Relaxed structures: P4/mmm TiAl(110) on Pa-3 CoS2(100)

2 cells of TiAl(110) on 1 of CoS2(100), with [1-11] along [010]; the film is strained by −1.9% and −4.2% in the plane and +3.3% along its normal. The learned potential PET-MAD placed the film on the substrate, for up to three pairs of terminations. DFT then relaxed up to 6 Å on each side of the interface, with the rest of the substrate held and the rest of the film rigid, and the same atoms of each slab alone.

The interface (12 Al, 10 Co, 20 S and 12 Ti atoms), relaxed in r2SCAN+rVV10:
54
Lattice="5.5044 0 0 0 5.5044 0 0 0 38.4" pbc="T T F"
S 4.901 2.148 7.08
S 3.356 4.901 7.08
Co 0 0 7.683
Co 2.752 2.752 7.683
S 2.148 0.604 8.287
S 0.604 3.356 8.287
S 4.901 0.604 9.832
S 3.356 3.356 9.832
Co 2.752 0 10.435
Co 0 2.752 10.435
S 2.148 2.148 11.039
S 0.604 4.901 11.039
S 4.901 2.148 12.584
S 3.356 4.901 12.584
Co 0 0 13.188
Co 2.752 2.752 13.188
S 2.148 0.604 13.791
S 0.604 3.356 13.791
S 4.899 0.597 15.323
S 3.355 3.349 15.331
Co 0 2.735 15.955
Co 2.75 5.485 15.965
S 0.621 4.889 16.538
S 2.127 2.138 16.552
S 4.75 1.985 18.104
S 3.514 4.737 18.12
Co 2.806 2.746 18.614
Co 5.46 5.5 18.591
S 1.726 1.034 19.45
S 1.032 3.805 19.403
Ti 5.273 2.094 20.473
Ti 3.008 4.824 20.509
Al 2.697 2.162 21.202
Al 0.111 4.935 21.176
Ti 4.151 0.771 23.022
Al 4.187 3.519 22.977
Al 1.411 0.773 23.066
Ti 1.438 3.516 23.093
Ti 0.016 2.15 25.115
Al 2.78 2.127 25.081
Al 0.043 4.9 25.072
Ti 2.805 4.88 25.117
Al 1.408 0.759 27.14
Ti 4.16 0.757 27.132
Ti 1.408 3.51 27.132
Al 4.16 3.511 27.14
Ti 0.03 2.135 29.169
Al 2.782 2.136 29.207
Al 0.03 4.888 29.207
Ti 2.782 4.887 29.169
Al 1.402 0.757 31.213
Ti 4.153 0.757 31.205
Ti 1.401 3.509 31.205
Al 4.154 3.51 31.213

The strained slab of P4/mmm TiAl(110) alone (12 Al and 12 Ti atoms), relaxed in r2SCAN+rVV10:
24
Lattice="5.5044 0 0 0 5.5044 0 0 0 24" pbc="T T F"
Al 2.712 1.91 6.906
Ti 5.464 1.911 6.917
Ti 2.71 4.662 6.917
Al 5.463 4.663 6.906
Al 1.336 0.535 8.901
Al 4.088 3.287 8.901
Ti 4.088 0.535 8.952
Ti 1.337 3.288 8.951
Al 2.714 1.912 10.978
Ti 5.466 1.912 10.992
Ti 2.714 4.664 10.992
Al 5.466 4.665 10.978
Al 1.339 0.537 13.014
Ti 4.091 0.536 13.006
Ti 1.339 3.288 13.006
Al 4.091 3.289 13.014
Ti 5.465 1.913 15.043
Ti 2.713 4.665 15.043
Al 2.713 1.914 15.082
Al 5.466 4.667 15.082
Al 1.332 0.536 17.087
Ti 4.084 0.535 17.079
Ti 1.332 3.287 17.079
Al 4.085 3.288 17.087
